Relaxed structures: amorphous Al50Mg25Zr16Si9 oxide

A learned potential made each cell by melting and quenching, and DFT then relaxed it at 0 K.

A cell of the glass, with its volume free (Al20Mg10O60Si4Zr6), relaxed in r2SCAN+rVV10:
100
Lattice="10.5735 0 0 0 10.5735 0 0 0 10.5735" pbc="T T T"
O 5.359 5.477 0.044
Al 3.923 4.431 0.141
O 3.876 10.496 0.071
O 7.844 5.469 0.514
Al 0.21 7.997 0.636
O 6.52 8.134 0.602
Mg 4.914 1.744 0.709
Al 8.072 2.393 0.659
Mg 2.015 0.026 0.867
O 9.293 1.131 0.908
Zr 4.966 9.254 1.21
Al 1.364 3.55 1.321
Al 6.381 4.739 1.406
O 2.709 4.752 1.502
O 0.407 9.501 1.509
O 4.94 3.553 1.556
O 10.305 3.947 1.63
Mg 2.534 6.691 1.555
O 10.113 6.72 1.599
Al 9.148 5.221 1.667
O 1.883 1.911 1.887
O 5.64 0.43 2.008
O 7.566 3.391 1.994
O 3.876 7.991 2.218
Al 9.733 10.549 2.184
O 5.891 5.701 2.854
O 8.165 10.205 2.954
O 1.655 7.29 3.131
O 2.875 10.205 3.057
Mg 4.259 4.459 3.212
Al 6.689 0.518 3.37
O 8.612 5.559 3.385
O 0.115 0.534 3.573
Al 2.765 8.515 3.677
Zr 2.035 1.261 3.778
Zr 10.468 6.639 3.847
Mg 7.92 3.398 4
O 0.909 4.813 4.036
O 9.678 8.528 4.044
Al 7.049 6.037 4.139
O 6.768 1.884 4.394
O 2.878 3.09 4.359
Al 8.049 9.125 4.55
O 6.3 9.792 4.521
O 3.405 5.451 4.907
Al 0.053 9.86 4.904
Si 2.109 4.411 5.015
O 3.96 8.16 5.019
O 6.699 4.591 5.075
O 1.525 8.871 5.152
O 7.299 7.498 5.253
O 9.211 3.067 5.479
Al 4.878 9.591 5.533
O 4.065 0.643 5.579
O 9.021 10.228 5.683
O 1.119 0.806 5.794
O 10.036 6.412 5.778
Mg 5.776 1.788 6.018
Al 3.858 6.693 6.056
O 1.527 4.389 6.508
Zr 9.282 1.463 6.625
Al 2.634 0.813 6.728
Zr 9.907 4.726 6.716
Al 6.342 4.691 6.764
O 5.389 6.222 6.81
Al 1.849 8.645 6.869
Al 6.56 7.577 6.979
O 5.561 9.005 7.018
O 5.19 3.413 7.199
O 7.35 1.545 7.428
O 2.705 7.169 7.357
O 7.889 4.795 7.526
O 2.903 9.873 7.545
O 0.344 8.914 7.636
O 2.813 2.288 7.655
O 10.501 2.587 7.774
O 5.061 1.119 8.222
Si 4.266 2.571 8.259
O 9.359 0.303 8.539
Mg 1.587 4.15 8.487
O 10.422 5.215 8.547
O 7.09 7.277 8.655
Mg 4.538 9.688 8.686
Si 6.651 1.004 8.815
Si 10.456 9.727 8.922
Al 2.861 6.965 9.178
O 6.603 10.051 9.247
Mg 8.614 5.022 9.327
O 3.018 5.249 9.353
O 4.364 7.86 9.598
O 0.978 0.08 9.712
Zr 10.424 1.951 9.69
O 4.205 2.943 9.797
Mg 7.82 8.732 9.821
O 8.854 3.154 9.883
O 9.724 8.628 9.915
Al 5.89 6.987 9.964
O 6.681 1.844 10.218
O 1.383 3.102 10.168
O 1.757 7.518 10.472

A cell of the glass, with its volume free (Al20Mg10O60Si3Zr7), relaxed in r2SCAN+rVV10:
100
Lattice="10.4063 0 0 0 10.4063 0 0 0 10.4063" pbc="T T T"
Al 2.73 8.284 0.129
O 2.248 5.072 0.232
O 3.238 1.848 0.285
O 6.127 1.957 0.284
O 9.951 8.276 0.264
Zr 5.82 8.258 0.473
O 7.341 9.941 0.475
O 8.732 1.926 0.665
Al 8.18 5.84 0.745
O 4.12 9.189 0.685
Al 1.551 2.049 0.838
O 7.043 4.509 0.815
Al 5.289 4.926 0.835
Mg 9.682 10.232 0.757
O 9.876 5.536 1.096
O 5.001 6.593 1.112
O 0.975 0.532 1.409
Al 7.645 2.957 1.576
O 7.541 7.213 1.672
O 1.924 8.099 1.704
Zr 4.697 1.952 1.769
O 4.2 4.023 1.92
Al 2.524 4.64 1.868
Zr 0.035 7.402 2.157
O 1.585 3.151 2.373
O 5.657 0.159 2.608
O 9.451 9.18 2.636
Mg 2.184 9.93 2.563
O 6.357 2.708 2.789
O 1.508 5.745 2.815
Mg 7.527 10.027 2.775
O 8.551 3.709 2.941
O 3.315 1.223 3.094
Al 7.548 6.838 3.395
Zr 10.307 4.507 3.484
O 9.248 6.347 3.605
Mg 2.643 7.289 3.718
Al 4.507 10.38 3.874
O 8.611 0.73 3.953
Al 1.857 2.073 4.014
O 6.665 5.5 3.987
O 3.427 9.048 3.983
O 6.982 8.446 4.077
Al 6.922 3.747 4.155
O 0.768 7.983 4.236
O 1.392 0.372 4.442
O 0.219 2.699 4.506
O 3.632 5.872 4.586
Zr 10.087 9.728 4.586
Al 9.145 1.934 5.096
O 2.798 2.936 5.306
O 5.525 3.572 5.275
O 0.614 5.162 5.351
Mg 5.368 5.69 5.444
O 4.492 0.669 5.454
O 8.144 3.305 5.511
Si 7.262 8.435 5.701
O 8.902 8.363 5.696
Mg 2.762 9.954 5.83
Al 4.442 2.354 5.877
Zr 2.617 4.983 6.011
O 9.462 0.67 6.329
Zr 0.028 6.931 6.25
O 6.381 7.237 6.311
O 2.063 6.851 6.623
O 6.906 9.685 6.734
O 8.828 5.854 6.8
O 1.073 9.123 6.837
Al 8.413 4.168 7.046
O 4.315 5.249 7.221
O 3.844 8.984 7.217
O 4.627 2.468 7.635
O 2.118 1.152 7.736
Al 8.571 10.343 7.682
Al 5.474 9.108 7.796
O 6.928 4.491 7.892
Al 2.453 8.054 7.862
Mg 1.141 2.796 7.976
O 9.542 3.254 8.037
Al 5.296 4.011 8.043
Mg 7.153 6.479 7.969
O 1.959 4.511 8.086
Al 1.054 10.275 8.206
O 8.784 8.689 8.279
O 0.276 6.817 8.53
O 7.744 1.198 8.695
Mg 3.767 1.202 8.869
O 5.988 7.844 8.937
O 5.457 0.04 9.025
O 10.013 0.459 8.994
Al 3.187 5.325 9.124
O 3.114 7.084 9.241
Si 9.484 7.632 9.264
O 1.947 9.223 9.263
Al 9.374 2.108 9.43
O 4.711 4.521 9.632
O 8.315 6.497 9.55
Mg 0.53 4.945 9.714
Si 6.715 0.696 9.866
O 0.597 2.828 9.974

A cell of the glass, with its volume free (Al20Mg10O60Si4Zr6), relaxed in r2SCAN+rVV10:
100
Lattice="10.4191 0 0 0 10.4191 0 0 0 10.4191" pbc="T T T"
O 1.235 0.511 0.039
Al 1.72 2.277 0.093
O 4.468 6.675 0.165
Al 1.868 9.292 0.179
O 7.442 2.93 0.353
Al 9.136 3.763 0.391
Al 6.925 1.242 0.629
O 1.686 4.207 0.623
Mg 9.896 10.204 0.704
Si 5.104 5.342 0.82
O 6.774 5.444 0.829
O 8.248 7.946 0.754
O 5.276 0.822 0.938
O 9.587 5.558 0.852
O 3.429 9.318 0.963
O 0.642 8.459 1.199
O 8.021 0.172 1.531
O 2.859 2.185 1.487
Mg 3.822 7.575 2.041
O 9.185 3.27 2.146
Mg 3.712 0.638 2.213
O 4.498 5.085 2.275
Zr 10.393 6.87 2.318
Zr 2.656 3.965 2.353
Mg 7.125 3.952 2.442
O 5.638 8.038 2.402
O 10.286 0.337 2.535
Zr 7.348 8.66 2.469
O 2.007 6.358 2.607
O 6.811 2.01 2.993
O 1.147 3.125 3.394
O 8.537 7.242 3.366
Zr 8.715 1.036 3.499
Si 10.079 3.69 3.497
O 2.476 10.309 3.543
Al 0.835 9.926 3.703
O 10.146 5.279 3.762
O 4.994 0.188 3.931
O 4.459 2.723 3.917
Si 5.679 1.648 4.134
O 0.567 8.192 4.07
O 7.378 4.711 4.162
O 3.626 7.895 4.164
O 7.739 9.859 4.152
Al 2.555 6.556 4.332
O 9.288 2.747 4.59
O 2.82 4.82 4.579
Al 3.656 9.592 4.603
Al 8.058 6.193 4.778
O 10.322 0.236 5.034
Al 3.984 3.711 5.26
O 6.431 1.926 5.551
Mg 7.773 3.417 5.65
O 6.73 7.099 5.673
Al 0.295 7.588 5.686
Mg 7.248 8.968 5.843
O 9.362 6.588 6.042
O 1.774 6.696 5.992
O 4.904 4.685 6.337
O 3.222 9.922 6.278
Mg 1.706 4.633 6.4
O 3.065 2.913 6.548
Si 10.062 10.412 6.608
O 7.7 4.95 6.783
Al 6.17 5.807 6.772
O 8.487 10.211 6.846
O 0.26 8.879 6.93
O 5.967 9.935 6.876
O 8.503 2.394 7.367
O 0.493 1.109 7.464
O 0.092 4.23 7.47
Al 4.434 9.441 7.452
Mg 2.576 1.139 7.568
Zr 6.939 1.174 7.585
Al 9.154 5.497 7.597
Mg 2.692 7.152 7.781
O 4.525 7.721 7.803
Al 10.073 2.599 8.052
O 2.585 5.283 8.213
O 5.913 2.791 8.329
Zr 4.018 3.846 8.295
O 5.735 5.486 8.532
O 10.154 6.548 8.692
Al 0.093 8.258 8.658
O 3.929 0.058 8.767
O 7.434 7.295 8.913
O 2.612 2.554 9.008
O 1.79 8.337 9.101
Al 5.547 7.211 9.192
O 8.343 4.735 9.299
Mg 1.005 5.046 9.402
O 9.411 9.356 9.374
O 7.274 0.426 9.46
Al 6.632 4.018 9.459
Al 7.678 8.987 9.662
O 10.316 2.828 9.826
O 5.87 8.826 9.929
O 4.905 4.01 10.313
Al 8.21 6.339 10.315
Al 4.663 10.021 10.289

A cell of the glass, with its volume free (Al20Mg10O60Si3Zr7), relaxed in r2SCAN+rVV10:
100
Lattice="10.4541 0 0 0 10.4541 0 0 0 10.4541" pbc="T T T"
Al 1.146 1.987 0.048
O 10.411 8.622 0.336
O 9.386 5.838 0.493
O 3.939 6.034 0.56
O 7.44 3.891 0.83
O 1.377 6.249 0.822
O 2.291 0.861 1.018
Al 1.056 9.915 1.035
Al 4.068 1.02 1.144
Zr 3.876 4.044 1.145
Al 10.346 7.114 1.249
Mg 8.443 2.194 1.303
O 0.031 2.739 1.251
O 6.608 6.726 1.289
O 8.129 10.276 1.318
Al 7.931 5.446 1.41
Zr 6.552 8.938 1.367
O 2.372 8.712 1.581
Al 2.825 6.947 1.685
O 4.942 10.171 1.962
O 4.507 2.398 2.078
O 2.3 3.882 2.484
O 0.268 10.307 2.553
O 4.361 7.623 2.712
Al 3.675 9.211 2.689
O 4.857 4.912 2.821
O 9.865 7.602 2.825
Al 0.112 2.887 2.991
Mg 9.046 9.362 3.029
O 7.753 5.476 3.17
O 8.817 2.615 3.334
O 2.073 6.46 3.334
O 6.961 8.582 3.32
Zr 5.98 6.433 3.45
Si 1.843 4.878 3.678
O 0.24 4.537 3.79
O 2.959 10.315 3.844
Al 1.203 0.191 3.959
Mg 4.333 3.465 4.032
Mg 0.711 7.58 4.243
O 0.815 1.858 4.298
Mg 8.741 4.409 4.483
Mg 6.76 9.946 4.873
O 8.729 10.069 4.882
O 4.692 1.754 4.96
O 2.727 4.449 4.961
Mg 8.882 1.637 5.058
O 0.845 9.369 5.079
Al 3.774 0.319 5.352
O 5.502 6.577 5.4
O 5.971 3.833 5.55
O 4.948 9.462 5.558
O 7.086 1.302 5.816
O 10.382 7.134 5.944
Si 5.844 2.292 6.014
O 8.103 5.573 6.044
O 9.498 3.234 6.09
Mg 0.979 2.486 6.196
Al 4.735 7.882 6.314
O 2.645 0.918 6.512
O 3.073 7.367 6.513
Zr 9.825 9.415 6.528
Mg 2.643 5.399 6.72
Si 9.156 6.547 6.772
O 0.067 0.861 7.073
Zr 6.103 5.38 7.163
O 8.367 7.921 7.176
O 1.814 3.763 7.45
O 5.204 2.054 7.535
O 4.286 4.704 7.544
Al 9.065 3.977 7.609
O 5.809 7.564 7.726
Al 1.731 0.156 7.836
Al 2.148 7.871 7.926
O 0.837 9.015 7.885
O 7.347 3.837 7.963
O 9.644 5.634 8.038
O 6.043 10.008 8.268
Zr 3.352 2.983 8.399
Al 7.254 8.7 8.356
O 3.112 9.301 8.428
O 8.664 10.01 8.438
O 1.768 6.291 8.546
Mg 9.349 1.405 8.688
Al 6.037 1.206 8.882
O 2.023 1.46 8.975
O 9.985 3.285 8.994
Al 4.603 9.53 9.203
O 6.295 5.532 9.315
O 7.42 1.906 9.644
Al 6.73 3.741 9.687
Zr 0.643 5.058 9.653
O 4.918 3.338 9.899
O 4.689 0.697 9.966
O 7.67 8.448 10.07
O 2.205 3.626 10.2
Al 9.07 9.653 10.219
O 10.384 0.566 10.26
Al 5.453 6.631 10.351
O 5.058 8.346 10.364

A cell of the glass, with its volume free (Al20Mg10O60Si4Zr6), relaxed in r2SCAN+rVV10:
100
Lattice="10.526 0 0 0 10.526 0 0 0 10.526" pbc="T T T"
Mg 8.152 2.918 0.131
Al 5.348 5.068 0.117
O 9.21 5.997 0.342
O 9.008 1.184 0.45
Al 2.435 3.491 0.386
O 9.051 9.161 0.542
O 4.228 3.873 0.75
Si 2.037 8.415 0.858
O 1.968 10.008 0.949
O 5.612 1.36 0.996
O 4.959 8.899 1.023
O 0.684 3.684 1.083
Al 9.475 7.584 1.115
O 6.073 6.272 1.175
O 2.863 1.949 1.392
O 0.642 7.661 1.403
Al 9.097 0.038 1.731
O 7.656 3.685 1.873
Mg 7.741 5.722 1.927
Al 4.469 2.446 1.994
O 2.865 7.552 2.004
Mg 5.671 10.252 2.225
Mg 4.821 7.37 2.309
Mg 1.69 0.836 2.481
O 7.595 10.295 2.54
O 8.543 7.489 2.646
Al 0.715 3.958 2.818
O 10.414 5.585 2.828
Al 1.457 6.645 2.762
O 10.402 10.496 2.915
O 2.228 5.043 3.043
O 4.657 3.482 3.422
Si 8.059 3.601 3.429
Al 7.647 8.814 3.417
O 4.758 0.859 3.516
O 9.606 3.101 3.573
O 5.962 8.458 3.619
O 1.427 2.542 3.737
O 7.977 5.189 3.912
Al 3.679 4.807 4.029
O 4.46 6.388 4.023
O 2.256 10.202 3.998
O 0.742 7.523 4.195
O 7.225 2.851 4.586
Zr 9.611 6.239 4.582
Zr 0.539 9.518 4.611
Al 3.81 0.007 4.743
O 8.751 9.233 4.77
Mg 5.246 2.349 4.951
Al 5.18 7.638 5.09
Zr 0.223 2.518 5.288
O 0.085 4.805 5.431
O 4.169 9.018 5.574
O 3.251 4.325 5.694
O 6.943 7.846 5.949
O 0.363 0.575 5.982
O 3.74 1.31 5.96
Al 7.595 3.485 6.256
Si 8.264 8.762 6.264
O 5.149 6.367 6.546
O 9.403 7.559 6.483
O 9.121 2.765 6.688
O 6.119 2.814 6.828
O 1.235 8.771 6.755
O 7.752 5.121 6.931
Mg 1.13 5.074 7.041
Al 3.948 5.223 7.004
O 1.118 3.066 7.175
Al 6.752 6.539 7.161
Mg 3.204 9.073 7.305
O 8.129 9.87 7.37
O 2.606 6.19 7.616
Zr 3.061 2.218 7.659
Al 0.695 10.348 7.673
Al 0.133 7.705 7.782
O 2.357 0.245 8.164
Al 10.135 2.7 8.157
O 4.24 3.901 8.166
O 10.52 6.073 8.441
Al 5.835 3.067 8.534
O 4.606 8.759 8.5
O 10.207 1.039 8.551
O 7.223 7.098 8.745
O 10.297 9.117 8.73
Mg 8.407 5.495 8.944
O 4.71 1.484 9.066
O 7.133 1.875 9.272
Al 2.789 6.4 9.35
O 9.564 3.804 9.396
Zr 8.742 10.341 9.356
O 2.156 2.497 9.475
O 6.613 4.297 9.639
O 4.482 6.258 9.683
O 2.22 7.956 9.847
Zr 5.655 8.077 9.866
O 6.683 10.027 9.866
Si 5.967 0.948 9.981
Mg 2.693 0.731 10.175
O 1.903 5.149 10.181
Al 0.129 4.938 10.339

A cell of the glass, with its volume free (Al20Mg10O60Si4Zr6), relaxed in r2SCAN+rVV10:
100
Lattice="10.5058 0 0 0 10.5058 0 0 0 10.5058" pbc="T T T"
O 6.984 0.373 0.141
O 2.403 5.679 0.134
O 9.554 2.861 0.17
Al 5.015 8.339 0.468
O 4.93 6.612 0.706
Zr 0.527 1.581 0.805
O 0.739 9.723 0.799
Al 3.322 2.151 0.878
O 4.929 1.329 1.192
Mg 8.866 5.811 1.256
O 0.124 6.831 1.347
Al 2.493 9.656 1.316
O 1.964 3.229 1.521
Al 6.383 0.424 1.842
Al 8.861 3.107 1.764
O 5.065 4.113 1.849
Zr 1.409 5.264 1.804
O 5.59 9.226 1.864
O 2.407 0.813 1.963
O 7.622 4.475 1.981
Zr 9.856 8.525 2.03
O 8.174 7.407 2.131
O 10.047 4.393 2.209
Al 4.78 5.839 2.229
O 7.203 2.174 2.336
O 8.264 9.944 2.444
O 9.901 1.784 2.552
Si 6.401 3.623 2.607
O 2.587 8.621 2.711
O 3.21 5.684 2.906
Zr 6.902 8.5 3.256
O 5.848 6.618 3.362
O 6.338 0.299 3.71
Mg 8.463 0.96 3.79
Mg 2.152 1.22 3.937
O 0.95 5.597 3.905
O 10.199 8.26 3.939
Mg 0.061 3.754 3.991
O 6.056 3.976 4.222
O 4.033 1.686 4.316
Si 2.803 8.832 4.302
Al 2.553 5.883 4.509
O 4.257 9.544 4.564
Si 5.03 0.457 4.653
Al 6.452 5.708 4.727
O 1.675 9.895 4.871
O 1.1 2.445 5.017
O 8.879 2.693 4.974
O 8.161 5.593 4.972
Mg 9.98 6.514 4.961
O 2.74 7.473 5.14
O 7.068 8.434 5.191
O 9.632 0.18 5.365
Mg 4.516 3.252 5.379
Al 0.045 9.203 5.399
O 3.033 4.661 5.693
Al 10.175 1.756 5.804
Al 8.655 4.187 5.903
O 10.343 4.674 5.912
O 5.623 0.83 6.115
O 5.578 6.296 6.117
O 10.19 7.86 6.516
Al 6.315 7.848 6.629
Zr 1.44 3.918 6.981
O 5.099 3.436 7.251
Mg 4.211 5.567 7.291
O 2.516 2.076 7.378
O 5.142 9.065 7.385
Si 5.756 0.082 7.543
O 0.001 2.26 7.484
O 8.053 3.932 7.472
O 7.56 7.303 7.757
O 7.285 10.464 8.022
Al 6.507 3.897 8.244
O 0.568 5.425 8.241
O 1.59 9.968 8.234
O 3.312 6.983 8.279
Al 1.323 1.191 8.425
Al 3.823 2.715 8.364
O 2.932 4.388 8.369
Zr 9.645 6.997 8.352
Mg 3.251 8.891 8.432
O 4.875 0.967 8.624
Mg 8.895 2.401 8.898
O 5.783 5.389 8.894
Al 1.923 6.285 9.071
Al 6.907 6.682 9.302
O 0.825 7.718 9.269
O 6.972 2.721 9.432
O 10.318 0.753 9.485
O 9.155 8.86 9.537
Al 0.35 9.465 9.488
Al 7.577 9.633 9.548
O 8.455 6.092 9.859
O 6.402 8.303 9.872
O 2.175 1.636 9.981
O 4.36 3.013 10.04
Al 5.753 1.675 10.108
Mg 4.212 5.033 10.123
O 3.52 9.128 10.486
